Relaxed structures: I4/mcm Ta2Si(101) on P21/c HfO2(111)

4 cells of Ta2Si(101) on 2 of HfO2(111), with [10-1] along [10-1]; the film is strained by +0.7% and −1.3% in the plane and +0.3% along its normal. The learned potential PET-MAD placed the film on the substrate, for up to three pairs of terminations. DFT then relaxed up to 6 Å on each side of the interface, with the rest of the substrate held and the rest of the film rigid, and the same atoms of each slab alone.

The interface (56 Hf, 112 O, 24 Si and 48 Ta atoms), relaxed in r2SCAN+rVV10:
240
Lattice="4.1785 6.7073 0 -10.3369 6.7073 0 0 0 44.8" pbc="T T F"
O -1.208 1.411 6.999
O -4.287 8.119 6.999
O -9.269 6.27 7.311
O -2.011 6.27 7.311
O -7.187 8.807 7.258
O 0.071 8.807 7.258
O -5.791 5.434 7.514
O 1.466 5.434 7.514
Hf -3.947 6.417 7.94
Hf 3.311 6.417 7.94
Hf -7.518 6.838 8.008
Hf -0.26 6.838 8.008
Hf -2.227 2.633 8.189
Hf -5.306 9.34 8.189
Hf 1.735 3.395 8.271
Hf -1.344 10.102 8.271
O -0.323 3.4 8.644
O -3.614 4.27 8.596
O -3.402 10.108 8.644
O -6.693 10.977 8.596
O -5.611 7.574 9.123
O 1.647 7.574 9.123
O -8.548 8.248 9.249
O -1.29 8.248 9.249
O -7.802 5.865 9.778
O -0.544 5.865 9.778
O -3.444 6.518 9.976
O 3.813 6.518 9.976
O -5.599 4.09 10.199
O 1.659 4.09 10.199
O -2.209 3.101 10.396
O -5.288 9.808 10.396
Hf -0.353 4.079 10.715
Hf -3.432 10.786 10.715
Hf -3.705 4.56 10.835
Hf -6.784 11.267 10.835
Hf -8.84 7.256 10.992
Hf -1.582 7.256 10.992
Hf -4.972 7.726 11.109
Hf 2.285 7.726 11.109
O -0.002 1.998 11.433
O -3.081 8.706 11.433
O -6.954 7.676 11.626
O 0.303 7.676 11.626
O -1.891 5.281 11.837
O -4.97 11.988 11.837
O -4.714 5.975 12.092
O 2.544 5.975 12.092
O -4.198 3.529 12.547
O -7.277 10.236 12.547
O 0.246 4.245 12.806
O -2.833 10.952 12.806
O -1.958 1.898 13.035
O -5.037 8.605 13.035
O -8.906 7.53 13.215
O -1.648 7.53 13.215
Hf -7.008 8.498 13.577
Hf 0.25 8.498 13.577
Hf -0.057 2.284 13.661
Hf -3.136 8.991 13.661
Hf -5.163 4.954 13.81
Hf 2.095 4.954 13.81
Hf -1.292 5.447 13.894
Hf -4.371 12.154 13.894
O -6.651 6.415 14.256
O 0.607 6.415 14.256
O -3.262 5.34 14.436
O -6.341 12.047 14.436
O 1.792 2.992 14.665
O -1.288 9.7 14.665
O -1.022 3.709 14.924
O -4.101 10.416 14.924
O -0.514 1.234 15.357
O -3.594 7.941 15.357
O -6.407 8.658 15.616
O 0.851 8.658 15.616
O -8.611 6.31 15.846
O -1.353 6.31 15.846
O -5.223 5.235 16.026
O 2.035 5.235 16.026
Hf -3.324 6.203 16.387
Hf -6.403 12.91 16.387
Hf -6.71 6.696 16.472
Hf 0.547 6.696 16.472
Hf -1.479 2.659 16.62
Hf -4.559 9.367 16.62
Hf -7.945 9.86 16.705
Hf -0.687 9.86 16.705
O -2.967 4.12 17.067
O -6.046 10.828 17.067
O 0.421 3.045 17.246
O -2.658 9.753 17.246
O -4.862 7.405 17.476
O 2.396 7.405 17.476
O -7.675 8.122 17.735
O -0.418 8.122 17.735
O -7.168 5.646 18.168
O 0.09 5.646 18.168
O -2.724 6.363 18.427
O -5.803 13.07 18.427
O -4.928 4.016 18.656
O 2.33 4.015 18.656
O -1.539 2.941 18.836
O -4.618 9.648 18.836
Hf 0.359 3.908 19.198
Hf -2.72 10.616 19.198
Hf -3.027 4.401 19.282
Hf -6.106 11.109 19.282
Hf -8.133 7.072 19.431
Hf -0.875 7.072 19.431
Hf -1.182 0.858 19.515
Hf -4.261 7.565 19.515
O 0.716 1.826 19.877
O -2.363 8.533 19.877
O -6.232 7.458 20.057
O 1.026 7.458 20.057
O -1.178 5.11 20.286
O -4.258 11.818 20.286
O -3.992 5.827 20.545
O 3.266 5.827 20.545
O -3.474 3.367 20.988
O -6.551 10.075 20.99
O -2.11 10.766 21.23
O 0.931 4.062 21.266
O -1.23 1.687 21.498
O -4.325 8.391 21.457
O -0.941 7.347 21.661
O -8.19 7.365 21.674
Hf -6.299 8.328 22.001
Hf 0.96 8.333 21.998
Hf -2.437 8.796 22.091
Hf 0.649 2.107 22.154
Hf -4.457 4.792 22.247
Hf 2.792 4.806 22.233
Hf -7.851 5.248 22.334
Hf -0.617 5.269 22.371
O -5.968 6.209 22.694
O 1.259 6.26 22.689
O -5.659 11.994 22.843
O -2.58 5.191 22.933
O -0.575 9.537 23.112
O -7.819 9.566 23.104
O -3.458 10.181 23.272
O -0.335 3.54 23.407
O -2.845 7.775 23.815
O 0.388 1.153 23.951
O -2.571 1.797 23.996
O -5.679 8.39 23.993
O 2.695 5.122 24.393
O -7.86 5.857 24.373
O -0.648 6.112 24.433
O -4.55 5.075 24.529
Hf -2.67 6.063 24.918
Hf -6.043 6.569 24.889
Hf 1.255 6.614 24.865
Hf -5.664 12.663 24.876
Hf -3.923 9.209 25.005
Hf -4.157 3.024 25.127
Hf -7.344 9.832 25.139
Hf -0.721 2.514 25.158
O -5.429 10.582 25.252
O -2.284 3.993 25.523
O -1.998 9.697 25.638
O 1.035 3.321 25.841
O 3.133 7.14 25.808
O -7.388 7.911 25.761
O -4.225 7.285 25.858
O 0.566 8.071 26.143
Ta -2.125 4.469 27.633
Ta 3.049 6.282 27.692
Ta -7.238 7.867 27.725
Ta -2.173 9.563 27.654
Si -6.222 5.505 27.811
Si -1.489 7.051 27.818
Si -6.585 10.495 27.843
Ta 1.169 3.63 27.924
Ta -4.067 6.992 27.945
Si -1 2.217 28.015
Ta 0.574 8.589 28.178
Ta -4.618 12.06 28.379
Ta -4.428 4.345 29.42
Ta 0.252 5.922 29.406
Ta -4.897 9.281 29.406
Ta -9.596 7.738 29.512
Si -2.375 5.873 29.796
Si 2.305 7.522 29.837
Si -2.824 10.861 29.833
Si -7.512 9.252 29.853
Ta -1.447 3.432 30.226
Ta -6.574 6.742 30.208
Ta -1.921 8.401 30.202
Ta -7.08 11.771 30.189
Ta 1.055 3.57 31.468
Ta -4.106 6.926 31.459
Ta 0.576 8.602 31.456
Ta -4.576 11.948 31.461
Si -3.21 4.48 31.778
Si 1.483 6.139 31.762
Si -8.349 7.831 31.795
Si -3.685 9.493 31.769
Ta -0.594 0.914 32.144
Ta -5.766 4.266 32.139
Ta -1.085 5.942 32.11
Ta -6.238 9.299 32.138
Ta -1.434 3.304 33.383
Ta -6.603 6.658 33.383
Ta -1.929 8.335 33.383
Ta -7.098 11.688 33.383
Si -4.014 3.144 33.75
Si 0.659 4.821 33.75
Si -9.183 6.497 33.75
Si -4.509 8.174 33.75
Ta -3.558 5.728 34.098
Ta 1.116 7.405 34.098
Ta -8.726 9.081 34.098
Ta -4.053 10.758 34.098
Ta -0.597 0.904 35.356
Ta -5.766 4.258 35.356
Ta -1.093 5.934 35.356
Ta -6.261 9.288 35.356
Si -0.17 3.449 35.663
Si -5.339 6.803 35.663
Si -0.665 8.48 35.663
Si -5.834 11.833 35.663
Ta -2.742 3.324 36.047
Ta 1.931 5.001 36.047
Ta -7.911 6.678 36.047
Ta -3.237 8.355 36.047
Ta -3.544 5.717 37.177
Ta 1.129 7.394 37.177
Ta -8.713 9.07 37.177
Ta -4.039 10.747 37.177
Ta -0.544 4.885 37.746
Ta -5.713 8.238 37.746
Ta -1.039 9.915 37.746
Ta -6.207 13.269 37.746
Si -0.984 2.247 37.831
Si -6.152 5.601 37.831
Si -1.479 7.277 37.831
Si -6.647 10.631 37.831

The strained slab of I4/mcm Ta2Si(101) alone (24 Si and 48 Ta atoms), relaxed in r2SCAN+rVV10:
72
Lattice="4.1785 6.7073 0 -10.3369 6.7073 0 0 0 24" pbc="T T F"
Si -1.074 2.001 6.917
Si -6.242 5.354 6.917
Si -1.569 7.031 6.917
Si -6.737 10.384 6.917
Ta -1.993 4.405 7.003
Ta 2.682 6.081 7.003
Ta -7.161 7.758 7.003
Ta -2.488 9.435 7.003
Ta 1.004 3.533 7.54
Ta -4.165 6.887 7.54
Ta 0.508 8.564 7.54
Ta -4.66 11.918 7.54
Ta -4.507 4.235 8.666
Ta 0.166 5.912 8.666
Ta -9.676 7.589 8.666
Ta -5.002 9.265 8.666
Si -2.41 5.779 9.081
Si 2.263 7.456 9.081
Si -7.579 9.133 9.081
Si -2.905 10.81 9.081
Ta -1.471 3.299 9.379
Ta -6.64 6.653 9.379
Ta -1.966 8.329 9.379
Ta -7.135 11.683 9.379
Ta 1.002 3.5 10.701
Ta -4.166 6.853 10.701
Ta 0.507 8.53 10.701
Ta -4.661 11.884 10.701
Si -3.232 4.395 10.996
Si 1.441 6.072 10.996
Si -8.401 7.749 10.996
Si -3.727 9.426 10.996
Ta -0.634 0.848 11.359
Ta -5.802 4.202 11.359
Ta -1.129 5.878 11.359
Ta -6.297 9.232 11.359
Ta -1.48 3.239 12.61
Ta -6.648 6.593 12.61
Ta -1.974 8.269 12.61
Ta -7.143 11.623 12.61
Si -4.059 3.078 12.978
Si 0.614 4.755 12.978
Si -9.228 6.432 12.978
Si -4.554 8.109 12.978
Ta -3.603 5.662 13.325
Ta 1.07 7.339 13.325
Ta -8.771 9.016 13.325
Ta -4.098 10.693 13.325
Ta -0.643 0.838 14.584
Ta -5.811 4.192 14.584
Ta -1.138 5.869 14.584
Ta -6.306 9.223 14.584
Si -0.216 3.384 14.89
Si -5.384 6.737 14.89
Si -0.711 8.414 14.89
Si -5.879 11.768 14.89
Ta -2.787 3.259 15.274
Ta 1.886 4.935 15.274
Ta -7.956 6.612 15.274
Ta -3.282 8.289 15.274
Ta -3.59 5.651 16.405
Ta 1.084 7.328 16.405
Ta -8.758 9.005 16.405
Ta -4.085 10.682 16.405
Ta -0.589 4.819 16.974
Ta -5.758 8.173 16.974
Ta -1.084 9.85 16.974
Ta -6.253 13.203 16.974
Si -1.029 2.181 17.059
Si -6.198 5.535 17.059
Si -1.524 7.212 17.059
Si -6.693 10.566 17.059
